Relaxed structures from a DFT study of SiMe4 adsorbed on Ru(0001), with a quarter layer of O in hcp hollows (2×2)

They can include metastable forms and reference structures, such as a clean host or a free molecule. Learned potentials proposed many of the starting structures, and made any amorphous part.

A slab (C4H12O4Ru64Si), relaxed in r2SCAN+rVV10 with the first 32 atoms held:
85
Lattice="10.788 0 0 -5.394 9.3427 0 0 0 28" pbc="T T F"
Ru 0 1.557 5
Ru 2.697 1.557 5
Ru 5.394 1.557 5
Ru 8.091 1.557 5
Ru -1.349 3.893 5
Ru 1.349 3.893 5
Ru 4.045 3.893 5
Ru 6.743 3.893 5
Ru -2.697 6.229 5
Ru 0 6.229 5
Ru 2.697 6.229 5
Ru 5.394 6.229 5
Ru -4.045 8.564 5
Ru -1.349 8.564 5
Ru 1.349 8.564 5
Ru 4.045 8.564 5
Ru 1.349 0.779 7.126
Ru 4.045 0.779 7.126
Ru 6.743 0.779 7.126
Ru 9.44 0.779 7.126
Ru 0 3.114 7.126
Ru 2.697 3.114 7.126
Ru 5.394 3.114 7.126
Ru 8.091 3.114 7.126
Ru -1.349 5.45 7.126
Ru 1.349 5.45 7.126
Ru 4.045 5.45 7.126
Ru 6.743 5.45 7.126
Ru -2.697 7.786 7.126
Ru 0 7.786 7.126
Ru 2.697 7.786 7.126
Ru 5.394 7.786 7.126
Ru 0.007 1.553 9.214
Ru 5.401 1.553 9.215
Ru -2.69 6.225 9.214
Ru 2.704 6.225 9.214
Ru 2.702 1.527 9.271
Ru 8.095 1.53 9.276
Ru -1.323 3.904 9.276
Ru 1.323 3.908 9.269
Ru 4.073 3.904 9.273
Ru 6.718 3.907 9.27
Ru 0.005 6.199 9.273
Ru 5.398 6.199 9.272
Ru -4.017 8.575 9.27
Ru -1.373 8.579 9.268
Ru 1.377 8.575 9.273
Ru 4.02 8.579 9.269
Ru 2.696 3.113 11.266
Ru 8.089 3.115 11.307
Ru -0.001 7.786 11.266
Ru 5.394 7.787 11.266
Ru 1.435 0.729 11.363
Ru 3.968 0.735 11.362
Ru 6.822 0.719 11.358
Ru 9.371 0.723 11.353
Ru 0.014 3.203 11.353
Ru 5.383 3.201 11.354
Ru -1.257 5.412 11.357
Ru 1.274 5.407 11.364
Ru 4.13 5.401 11.364
Ru 6.662 5.416 11.353
Ru -2.697 7.875 11.362
Ru 2.698 7.873 11.364
O 0.008 1.553 12.497
O 5.402 1.552 12.494
O -2.689 6.225 12.494
O 2.704 6.225 12.496
H 8.647 2.726 13.187
H 7.95 4.262 13.914
H 6.992 2.74 13.961
C 7.991 3.175 13.979
H 0.423 3.064 14.612
H 9.664 0.43 14.656
H -0.227 4.518 15.377
H 8.091 0.304 15.453
C 9.077 0.773 15.513
Si 8.95 2.635 15.525
C -0.151 3.431 15.467
H 9.565 0.405 16.419
H 0.422 3.212 16.372
H 6.978 2.802 17.029
C 7.982 3.231 17.01
H 7.883 4.318 17.008
H 8.483 2.944 17.939

A slab (C4H12O4Ru64Si), relaxed in r2SCAN+rVV10 with the first 32 atoms held:
85
Lattice="10.788 0 0 -5.394 9.3427 0 0 0 28" pbc="T T F"
Ru 0 1.557 5
Ru 2.697 1.557 5
Ru 5.394 1.557 5
Ru 8.091 1.557 5
Ru -1.349 3.893 5
Ru 1.349 3.893 5
Ru 4.045 3.893 5
Ru 6.743 3.893 5
Ru -2.697 6.229 5
Ru 0 6.229 5
Ru 2.697 6.229 5
Ru 5.394 6.229 5
Ru -4.045 8.564 5
Ru -1.349 8.564 5
Ru 1.349 8.564 5
Ru 4.045 8.564 5
Ru 1.349 0.779 7.126
Ru 4.045 0.779 7.126
Ru 6.743 0.779 7.126
Ru 9.44 0.779 7.126
Ru 0 3.114 7.126
Ru 2.697 3.114 7.126
Ru 5.394 3.114 7.126
Ru 8.091 3.114 7.126
Ru -1.349 5.45 7.126
Ru 1.349 5.45 7.126
Ru 4.045 5.45 7.126
Ru 6.743 5.45 7.126
Ru -2.697 7.786 7.126
Ru 0 7.786 7.126
Ru 2.697 7.786 7.126
Ru 5.394 7.786 7.126
Ru 0.008 1.553 9.214
Ru 5.401 1.553 9.215
Ru -2.69 6.224 9.215
Ru 2.704 6.225 9.214
Ru 2.703 1.527 9.271
Ru 8.095 1.529 9.276
Ru -1.322 3.903 9.275
Ru 1.324 3.908 9.268
Ru 4.074 3.904 9.273
Ru 6.718 3.907 9.27
Ru 0.005 6.199 9.273
Ru 5.399 6.199 9.273
Ru -4.016 8.575 9.271
Ru -1.373 8.579 9.268
Ru 1.377 8.575 9.273
Ru 4.02 8.578 9.268
Ru 2.696 3.113 11.266
Ru 8.091 3.115 11.307
Ru 0 7.786 11.266
Ru 5.395 7.787 11.266
Ru 1.436 0.728 11.362
Ru 3.969 0.734 11.363
Ru 6.822 0.718 11.358
Ru 9.371 0.721 11.351
Ru 0.015 3.202 11.352
Ru 5.385 3.201 11.355
Ru -1.256 5.411 11.357
Ru 1.274 5.406 11.364
Ru 4.131 5.401 11.364
Ru 6.663 5.415 11.354
Ru -2.697 7.874 11.362
Ru 2.698 7.872 11.364
O 0.009 1.552 12.494
O 5.403 1.552 12.494
O -2.688 6.224 12.495
O 2.705 6.224 12.496
H 8.677 2.73 13.178
H 7.945 4.241 13.921
H 7.038 2.689 13.983
C 8.023 3.156 13.984
H 0.482 3.094 14.549
H 9.759 0.443 14.631
H -0.179 4.549 15.302
C -0.084 3.465 15.407
H 8.207 0.297 15.464
C 9.188 0.78 15.5
Si 9.032 2.64 15.508
H 0.507 3.268 16.305
H 9.702 0.422 16.396
C 8.093 3.225 17.015
H 7.972 4.31 17.01
H 7.098 2.777 17.061
H 8.623 2.952 17.931

A slab (C4H12O4Ru64Si), relaxed in r2SCAN+rVV10 with the first 32 atoms held:
85
Lattice="10.788 0 0 -5.394 9.3427 0 0 0 28" pbc="T T F"
Ru 0 1.557 5
Ru 2.697 1.557 5
Ru 5.394 1.557 5
Ru 8.091 1.557 5
Ru -1.349 3.893 5
Ru 1.349 3.893 5
Ru 4.045 3.893 5
Ru 6.743 3.893 5
Ru -2.697 6.229 5
Ru 0 6.229 5
Ru 2.697 6.229 5
Ru 5.394 6.229 5
Ru -4.045 8.564 5
Ru -1.349 8.564 5
Ru 1.349 8.564 5
Ru 4.045 8.564 5
Ru 1.349 0.779 7.126
Ru 4.045 0.779 7.126
Ru 6.743 0.779 7.126
Ru 9.44 0.779 7.126
Ru 0 3.114 7.126
Ru 2.697 3.114 7.126
Ru 5.394 3.114 7.126
Ru 8.091 3.114 7.126
Ru -1.349 5.45 7.126
Ru 1.349 5.45 7.126
Ru 4.045 5.45 7.126
Ru 6.743 5.45 7.126
Ru -2.697 7.786 7.126
Ru 0 7.786 7.126
Ru 2.697 7.786 7.126
Ru 5.394 7.786 7.126
Ru 0.007 1.554 9.215
Ru 5.401 1.553 9.214
Ru -2.69 6.225 9.214
Ru 2.704 6.225 9.214
Ru 2.702 1.529 9.273
Ru 8.096 1.528 9.271
Ru -1.32 3.904 9.273
Ru 1.324 3.906 9.272
Ru 4.072 3.902 9.276
Ru 6.717 3.908 9.269
Ru 0.004 6.199 9.272
Ru 5.399 6.199 9.272
Ru -4.018 8.574 9.273
Ru -1.374 8.579 9.27
Ru 1.377 8.576 9.271
Ru 4.02 8.579 9.268
Ru 2.697 3.115 11.306
Ru 8.09 3.115 11.265
Ru 0.001 7.787 11.266
Ru 5.392 7.787 11.266
Ru 1.428 0.72 11.356
Ru 3.975 0.726 11.355
Ru 6.828 0.73 11.363
Ru 9.362 0.735 11.362
Ru -0.012 3.203 11.355
Ru 5.407 3.204 11.356
Ru -1.264 5.402 11.363
Ru 1.267 5.418 11.352
Ru 4.138 5.414 11.354
Ru 6.668 5.407 11.364
Ru -2.697 7.874 11.363
Ru 2.697 7.877 11.362
O 0.006 1.555 12.495
O 5.4 1.556 12.494
O -2.689 6.225 12.496
O 2.705 6.228 12.495
H 2.765 3.806 13.184
H 1.803 2.396 13.875
H 3.595 2.419 14.022
C 2.688 3.023 13.984
H 1.002 5.818 14.492
H 4.042 5.914 14.722
H 0.074 4.476 15.169
C 0.938 5.125 15.335
Si 2.513 4.137 15.51
H 4.935 4.676 15.613
C 4.007 5.253 15.592
H 0.742 5.715 16.234
H 3.985 5.88 16.487
H 1.573 2.338 16.94
C 2.428 3.016 17.003
H 3.331 2.408 17.096
H 2.322 3.599 17.921

A slab (C4H12O4Ru64Si), relaxed in r2SCAN+rVV10 with the first 32 atoms held:
85
Lattice="10.788 0 0 -5.394 9.3427 0 0 0 28" pbc="T T F"
Ru 0 1.557 5
Ru 2.697 1.557 5
Ru 5.394 1.557 5
Ru 8.091 1.557 5
Ru -1.349 3.893 5
Ru 1.349 3.893 5
Ru 4.045 3.893 5
Ru 6.743 3.893 5
Ru -2.697 6.229 5
Ru 0 6.229 5
Ru 2.697 6.229 5
Ru 5.394 6.229 5
Ru -4.045 8.564 5
Ru -1.349 8.564 5
Ru 1.349 8.564 5
Ru 4.045 8.564 5
Ru 1.349 0.779 7.126
Ru 4.045 0.779 7.126
Ru 6.743 0.779 7.126
Ru 9.44 0.779 7.126
Ru 0 3.114 7.126
Ru 2.697 3.114 7.126
Ru 5.394 3.114 7.126
Ru 8.091 3.114 7.126
Ru -1.349 5.45 7.126
Ru 1.349 5.45 7.126
Ru 4.045 5.45 7.126
Ru 6.743 5.45 7.126
Ru -2.697 7.786 7.126
Ru 0 7.786 7.126
Ru 2.697 7.786 7.126
Ru 5.394 7.786 7.126
Ru 0.007 1.553 9.215
Ru 5.401 1.553 9.214
Ru -2.69 6.224 9.214
Ru 2.704 6.225 9.215
Ru 2.702 1.527 9.274
Ru 8.096 1.528 9.273
Ru -1.319 3.903 9.271
Ru 1.324 3.907 9.268
Ru 4.074 3.903 9.273
Ru 6.718 3.907 9.268
Ru 0.006 6.198 9.27
Ru 5.398 6.201 9.275
Ru -4.019 8.575 9.276
Ru -1.373 8.579 9.268
Ru 1.376 8.575 9.273
Ru 4.021 8.578 9.271
Ru 2.697 3.115 11.266
Ru 8.092 3.116 11.266
Ru -0.001 7.784 11.266
Ru 5.394 7.786 11.307
Ru 1.44 0.74 11.358
Ru 3.971 0.735 11.364
Ru 6.828 0.73 11.364
Ru 9.36 0.743 11.355
Ru 0 3.203 11.363
Ru 5.395 3.201 11.363
Ru -1.261 5.4 11.362
Ru 1.272 5.405 11.362
Ru 4.125 5.389 11.357
Ru 6.673 5.394 11.352
Ru -2.681 7.874 11.352
Ru 2.687 7.872 11.354
O 0.009 1.552 12.494
O 5.402 1.554 12.496
O -2.688 6.224 12.495
O 2.706 6.223 12.495
H 6.038 7.509 13.185
H 4.329 7.373 13.86
C 5.316 7.819 13.986
H 5.25 8.906 14.042
H 6.868 4.939 14.461
H -2.301 7.51 14.746
H 5.233 4.811 15.115
C 6.229 5.222 15.301
Si 6.175 7.077 15.507
C -2.895 7.797 15.617
H -2.922 8.889 15.66
H 6.626 4.738 16.197
H -2.372 7.443 16.509
H 4.138 7.145 16.924
C 5.151 7.545 16.999
H 5.076 8.63 17.106
H 5.598 7.151 17.915

The free adsorbate (C4H12Si), relaxed in r2SCAN+rVV10:
17
C4H12Si
Si 0 0 0.006
C -0.918 0.576 1.533
H -1.914 0.129 1.586
H -1.045 1.661 1.532
H -0.388 0.307 2.45
C -0.96 0.488 -1.525
H -1.086 1.571 -1.592
H -0.439 0.159 -2.427
H -1.955 0.036 -1.534
C 1.693 0.801 -0.049
H 1.614 1.89 -0.072
H 2.25 0.493 -0.938
H 2.292 0.532 0.824
C 0.185 -1.864 0.046
H -0.789 -2.358 0.082
H 0.753 -2.191 0.92
H 0.706 -2.229 -0.842

A slab (C4H12O4Ru64Si), relaxed in rev-vdW-DF2 with the first 32 atoms held:
85
Lattice="10.8452 0 0 -5.4226 9.3922 0 0 0 28.1484" pbc="T T F"
Ru 0 1.565 5.027
Ru 2.711 1.565 5.027
Ru 5.423 1.565 5.027
Ru 8.134 1.565 5.027
Ru -1.356 3.914 5.027
Ru 1.356 3.914 5.027
Ru 4.066 3.914 5.027
Ru 6.779 3.914 5.027
Ru -2.711 6.262 5.027
Ru 0 6.262 5.027
Ru 2.711 6.262 5.027
Ru 5.423 6.262 5.027
Ru -4.066 8.609 5.027
Ru -1.356 8.609 5.027
Ru 1.356 8.609 5.027
Ru 4.066 8.609 5.027
Ru 1.356 0.783 7.164
Ru 4.066 0.783 7.164
Ru 6.779 0.783 7.164
Ru 9.49 0.783 7.164
Ru 0 3.131 7.164
Ru 2.711 3.131 7.164
Ru 5.423 3.131 7.164
Ru 8.134 3.131 7.164
Ru -1.356 5.479 7.164
Ru 1.356 5.479 7.164
Ru 4.066 5.479 7.164
Ru 6.779 5.479 7.164
Ru -2.711 7.827 7.164
Ru 0 7.827 7.164
Ru 2.711 7.827 7.164
Ru 5.423 7.827 7.164
Ru 2.716 1.538 9.318
Ru 8.137 1.54 9.323
Ru 0.007 1.562 9.264
Ru 5.429 1.562 9.265
Ru -1.332 3.924 9.323
Ru 1.332 3.927 9.315
Ru 4.093 3.924 9.319
Ru 6.755 3.927 9.318
Ru 0.004 6.234 9.32
Ru 5.426 6.234 9.319
Ru -2.705 6.258 9.265
Ru 2.718 6.258 9.265
Ru -4.04 8.62 9.317
Ru -1.379 8.623 9.315
Ru 1.382 8.62 9.32
Ru 4.043 8.623 9.315
Ru 2.71 3.13 11.328
Ru -0.001 7.827 11.328
Ru 5.423 7.828 11.327
Ru 1.441 0.734 11.422
Ru 3.992 0.741 11.422
Ru 6.856 0.723 11.417
Ru 9.423 0.728 11.411
Ru 8.133 3.132 11.369
Ru 0.014 3.216 11.411
Ru 5.411 3.216 11.413
Ru -1.265 5.441 11.416
Ru 1.282 5.437 11.423
Ru 4.15 5.431 11.423
Ru 6.699 5.446 11.413
Ru -2.712 7.913 11.422
Ru 2.711 7.911 11.423
O 0.007 1.56 12.563
O 5.432 1.561 12.562
O -2.702 6.257 12.561
O 2.719 6.257 12.563
H 8.701 2.767 13.27
H 7.025 2.77 14.04
H 8.007 4.291 14.047
C 8.037 3.194 14.081
H 9.593 0.352 14.719
H 0.421 2.933 14.763
H 7.994 0.281 15.498
C 9.006 0.705 15.582
Si 8.961 2.58 15.634
C -0.153 3.303 15.626
H -0.177 4.403 15.572
H 9.468 0.293 16.492
H 0.393 3.022 16.539
H 6.959 2.798 17.114
C 7.987 3.191 17.12
H 7.928 4.29 17.133
H 8.464 2.869 18.058

A slab (C4H12O4Ru64Si), relaxed in vdW-DF2 with the first 32 atoms held:
85
Lattice="11.1785 0 0 -5.5893 9.6809 0 0 0 29.0136" pbc="T T F"
Ru 0 1.613 5.181
Ru 2.795 1.613 5.181
Ru 5.589 1.613 5.181
Ru 8.384 1.613 5.181
Ru -1.398 4.034 5.181
Ru 1.398 4.034 5.181
Ru 4.191 4.034 5.181
Ru 6.987 4.034 5.181
Ru -2.795 6.455 5.181
Ru 0 6.455 5.181
Ru 2.795 6.455 5.181
Ru 5.589 6.455 5.181
Ru -4.191 8.874 5.181
Ru -1.398 8.874 5.181
Ru 1.398 8.874 5.181
Ru 4.191 8.874 5.181
Ru 1.398 0.807 7.384
Ru 4.191 0.807 7.384
Ru 6.987 0.807 7.384
Ru 9.782 0.807 7.384
Ru 0 3.227 7.384
Ru 2.795 3.227 7.384
Ru 5.589 3.227 7.384
Ru 8.384 3.227 7.384
Ru -1.398 5.647 7.384
Ru 1.398 5.647 7.384
Ru 4.191 5.647 7.384
Ru 6.987 5.647 7.384
Ru -2.795 8.068 7.384
Ru 0 8.068 7.384
Ru 2.795 8.068 7.384
Ru 5.589 8.068 7.384
Ru 0.006 1.61 9.542
Ru 5.595 1.611 9.543
Ru -2.789 6.451 9.543
Ru 2.8 6.451 9.542
Ru 2.799 1.58 9.609
Ru 8.388 1.581 9.612
Ru -1.367 4.047 9.611
Ru 4.224 4.047 9.61
Ru 1.368 4.051 9.604
Ru 6.957 4.051 9.607
Ru 0.004 6.42 9.609
Ru 5.593 6.42 9.61
Ru -4.16 8.888 9.609
Ru -1.426 8.891 9.605
Ru 1.429 8.888 9.61
Ru 4.162 8.892 9.604
Ru 2.793 3.227 11.668
Ru 8.381 3.229 11.689
Ru -0.002 8.069 11.668
Ru 5.589 8.069 11.668
Ru 7.081 0.743 11.775
Ru 9.697 0.748 11.769
Ru 1.496 0.75 11.781
Ru 4.104 0.757 11.78
Ru 0.009 3.33 11.768
Ru 5.581 3.329 11.773
Ru -1.294 5.598 11.774
Ru 1.31 5.598 11.778
Ru 4.289 5.592 11.78
Ru 6.894 5.604 11.772
Ru -2.795 8.169 11.78
Ru 2.794 8.168 11.779
O 0.004 1.612 12.902
O 5.602 1.611 12.903
O -2.785 6.444 12.903
O 2.802 6.45 12.906
H 8.729 3.027 13.898
H 7.302 2.817 14.942
C 8.268 3.321 14.864
H 8.106 4.401 14.852
H 0.427 3.375 15.033
H 10.208 0.632 15.198
H -0.179 4.773 15.931
C -0.043 3.688 15.97
C 9.739 0.916 16.144
H 8.787 0.38 16.224
Si 9.489 2.79 16.234
H 0.659 3.47 16.78
H 10.385 0.565 16.954
C 8.739 3.279 17.904
H 8.572 4.358 17.964
H 7.778 2.783 18.07
H 9.403 2.999 18.728
